Relaxed structures: CaMoO4

Films of CaMoO4 with (110) faces were cut to different thicknesses. Each has the bulk's composition, and bare surfaces. Indices refer to the conventional cell of the ordered crystal (I41/amd). The in-plane lattice was held at the bulk's, and all atoms relaxed.

The (110) surface of CaMoO4 (I41/amd), 5.2 Å film, relaxed in HSE06:
12
Lattice="6.1779 0.0142 0 -2.644 5.5836 0 0 0 17.5596" pbc="T T F"
O 4.778 1.349 6.459
O -1.244 4.249 6.459
Mo -1.322 2.792 7.405
Ca 3.089 0.007 7.586
O 3.373 2.632 8.375
O 0.161 2.966 8.375
O 1.482 0.174 9.184
O 2.051 5.423 9.184
Ca 1.767 2.799 9.974
Mo 0 0 10.154
O 0.078 1.457 11.101
O 3.456 4.14 11.101

The (110) surface of CaMoO4 (I41/amd), 5.2 Å film, relaxed in PBEsol:
12
Lattice="6.1396 0 0 -2.6403 5.5428 0 0 0 17.5596" pbc="T T F"
O 4.759 1.301 6.458
O -1.26 4.242 6.458
Mo -1.32 2.771 7.413
Ca 3.07 0 7.583
O 3.327 2.572 8.385
O 0.172 2.971 8.385
O 1.492 0.2 9.175
O 2.007 5.343 9.175
Ca 1.75 2.771 9.976
Mo 0 0 10.146
O 0.061 1.47 11.102
O 3.439 4.072 11.102

The (110) surface of CaMoO4 (I41/amd), 5.2 Å film, relaxed in r2SCAN:
12
Lattice="6.1606 0.0113 0 -2.6391 5.5667 0 0 0 17.5596" pbc="T T F"
O 4.789 1.325 6.455
O -1.268 4.253 6.455
Mo -1.32 2.783 7.407
Ca 3.08 0.006 7.578
O 3.349 2.586 8.379
O 0.172 2.992 8.379
O 1.492 0.208 9.181
O 2.03 5.37 9.181
Ca 1.761 2.789 9.982
Mo 0 0 10.152
O 0.052 1.47 11.104
O 3.47 4.108 11.104

The (110) surface of CaMoO4 (I41/amd), 5.2 Å film, relaxed in r2SCAN+rVV10:
12
Lattice="6.1334 0.014 0 -2.625 5.5433 0 0 0 17.5596" pbc="T T F"
O 4.781 1.315 6.457
O -1.273 4.242 6.457
Mo -1.313 2.772 7.408
Ca 3.067 0.007 7.574
O 3.331 2.566 8.378
O 0.178 2.991 8.378
O 1.49 0.219 9.181
O 2.018 5.338 9.181
Ca 1.754 2.779 9.986
Mo 0 0 10.151
O 0.04 1.471 11.102
O 3.469 4.087 11.102

The (110) surface of CaMoO4 (I41/amd), 7.8 Å film, relaxed in HSE06:
18
Lattice="6.1779 0.0142 0 -2.644 5.5836 0 0 0 20.1554" pbc="T T F"
O 4.789 1.331 6.475
O -1.255 4.267 6.475
Mo -1.322 2.792 7.408
Ca 3.089 0.007 7.566
O 3.401 2.603 8.401
O 0.133 2.995 8.401
O 1.413 0.373 9.109
O 2.12 5.224 9.109
Mo 0 0 10.078
Ca 1.767 2.799 10.078
O -0.271 1.437 11.047
O 3.805 4.161 11.047
O 2.647 1.408 11.755
O 0.887 4.19 11.755
Ca -1.322 2.792 12.589
Mo 3.089 0.007 12.747
O 4.392 0.701 13.68
O -0.858 4.896 13.68

The (110) surface of CaMoO4 (I41/amd), 7.8 Å film, relaxed in PBEsol:
18
Lattice="6.1396 0 0 -2.6403 5.5428 0 0 0 20.1554" pbc="T T F"
O 4.765 1.284 6.479
O -1.266 4.259 6.479
Mo -1.32 2.771 7.42
Ca 3.07 0 7.569
O 3.354 2.551 8.415
O 0.145 2.992 8.415
O 1.424 0.381 9.103
O 2.076 5.162 9.103
Mo 0 0 10.078
Ca 1.75 2.771 10.078
O -0.269 1.449 11.053
O 3.768 4.094 11.053
O 2.639 1.418 11.74
O 0.861 4.125 11.74
Ca -1.32 2.771 12.586
Mo 3.07 0 12.735
O 4.389 0.689 13.677
O -0.89 4.854 13.677

The (110) surface of CaMoO4 (I41/amd), 7.8 Å film, relaxed in r2SCAN:
18
Lattice="6.1606 0.0113 0 -2.6391 5.5667 0 0 0 20.1554" pbc="T T F"
O 4.802 1.309 6.473
O -1.28 4.269 6.473
Mo -1.32 2.783 7.413
Ca 3.08 0.006 7.561
O 3.376 2.558 8.406
O 0.145 3.02 8.406
O 1.423 0.382 9.105
O 2.098 5.196 9.105
Mo 0 0 10.078
Ca 1.761 2.789 10.078
O -0.268 1.449 11.051
O 3.789 4.129 11.051
O 2.664 1.43 11.75
O 0.857 4.148 11.75
Ca -1.32 2.783 12.595
Mo 3.08 0.006 12.743
O 4.404 0.68 13.683
O -0.883 4.898 13.683

The (110) surface of CaMoO4 (I41/amd), 7.8 Å film, relaxed in r2SCAN+rVV10:
18
Lattice="6.1334 0.014 0 -2.625 5.5433 0 0 0 20.1554" pbc="T T F"
O 4.796 1.301 6.478
O -1.287 4.257 6.478
Mo -1.313 2.772 7.418
Ca 3.067 0.007 7.56
O 3.357 2.536 8.409
O 0.151 3.021 8.409
O 1.423 0.383 9.106
O 2.086 5.174 9.106
Mo 0 0 10.078
Ca 1.754 2.779 10.078
O -0.266 1.449 11.049
O 3.774 4.108 11.049
O 2.663 1.436 11.746
O 0.846 4.121 11.746
Ca -1.313 2.772 12.595
Mo 3.067 0.007 12.737
O 4.397 0.668 13.677
O -0.888 4.889 13.677

The (110) surface of CaMoO4 (I41/amd), 10.4 Å film, relaxed in HSE06:
24
Lattice="6.1779 0.0142 0 -2.644 5.5836 0 0 0 22.7512" pbc="T T F"
O 4.766 1.333 6.469
O -1.232 4.265 6.469
Mo -1.322 2.792 7.403
Ca 3.089 0.007 7.559
O 3.398 2.641 8.395
O 0.136 2.957 8.395
O 1.439 0.342 9.122
O 2.095 5.256 9.122
Mo 0 0 10.075
Ca 1.767 2.799 10.067
O -0.201 1.426 11.068
O 3.735 4.172 11.068
O 2.888 1.433 11.683
O 0.646 4.165 11.683
Mo 3.089 0.007 12.676
Ca -1.322 2.792 12.684
O 4.528 0.349 13.629
O -0.994 5.248 13.629
O 0.309 2.633 14.356
O 3.225 2.964 14.356
Ca 0 0 15.193
Mo 1.767 2.799 15.348
O 1.677 1.326 16.282
O 1.857 4.272 16.282

The (110) surface of CaMoO4 (I41/amd), 10.4 Å film, relaxed in PBEsol:
24
Lattice="6.1396 0 0 -2.6403 5.5428 0 0 0 22.7512" pbc="T T F"
O 4.743 1.285 6.478
O -1.244 4.258 6.478
Mo -1.32 2.771 7.421
Ca 3.07 0 7.568
O 3.351 2.586 8.416
O 0.148 2.957 8.416
O 1.448 0.355 9.122
O 2.051 5.188 9.122
Mo 0 0 10.079
Ca 1.75 2.771 10.074
O -0.206 1.436 11.079
O 3.706 4.106 11.079
O 2.864 1.436 11.672
O 0.636 4.106 11.672
Mo 3.07 0 12.672
Ca -1.32 2.771 12.677
O 4.518 0.355 13.629
O -1.019 5.188 13.629
O 0.281 2.586 14.335
O 3.218 2.957 14.335
Ca 0 0 15.183
Mo 1.75 2.771 15.331
O 1.673 1.285 16.273
O 1.826 4.258 16.273

The (110) surface of CaMoO4 (I41/amd), 10.4 Å film, relaxed in r2SCAN:
24
Lattice="6.1606 0.0113 0 -2.6391 5.5667 0 0 0 22.7512" pbc="T T F"
O 4.781 1.31 6.468
O -1.259 4.268 6.468
Mo -1.32 2.783 7.41
Ca 3.08 0.006 7.556
O 3.372 2.592 8.402
O 0.149 2.986 8.402
O 1.447 0.352 9.121
O 2.075 5.226 9.121
Mo 0 0 10.079
Ca 1.761 2.789 10.07
O -0.203 1.438 11.076
O 3.724 4.14 11.076
O 2.877 1.443 11.675
O 0.644 4.135 11.675
Mo 3.08 0.006 12.672
Ca -1.32 2.783 12.681
O 4.527 0.358 13.63
O -1.005 5.22 13.63
O 0.292 2.586 14.349
O 3.23 2.992 14.349
Ca 0 0 15.195
Mo 1.761 2.789 15.342
O 1.7 1.305 16.283
O 1.821 4.273 16.283

The (110) surface of CaMoO4 (I41/amd), 10.4 Å film, relaxed in r2SCAN+rVV10:
24
Lattice="6.1334 0.014 0 -2.625 5.5433 0 0 0 22.7512" pbc="T T F"
O 4.776 1.301 6.479
O -1.267 4.256 6.479
Mo -1.313 2.772 7.42
Ca 3.067 0.007 7.561
O 3.353 2.568 8.411
O 0.155 2.989 8.411
O 1.446 0.353 9.128
O 2.063 5.204 9.128
Mo 0 0 10.085
Ca 1.754 2.779 10.076
O -0.201 1.438 11.081
O 3.71 4.119 11.081
O 2.865 1.445 11.671
O 0.643 4.112 11.671
Mo 3.067 0.007 12.666
Ca -1.313 2.772 12.676
O 4.512 0.36 13.623
O -1.004 5.197 13.623
O 0.286 2.561 14.34
O 3.222 2.996 14.34
Ca 0 0 15.19
Mo 1.754 2.779 15.331
O 1.709 1.294 16.272
O 1.799 4.263 16.272
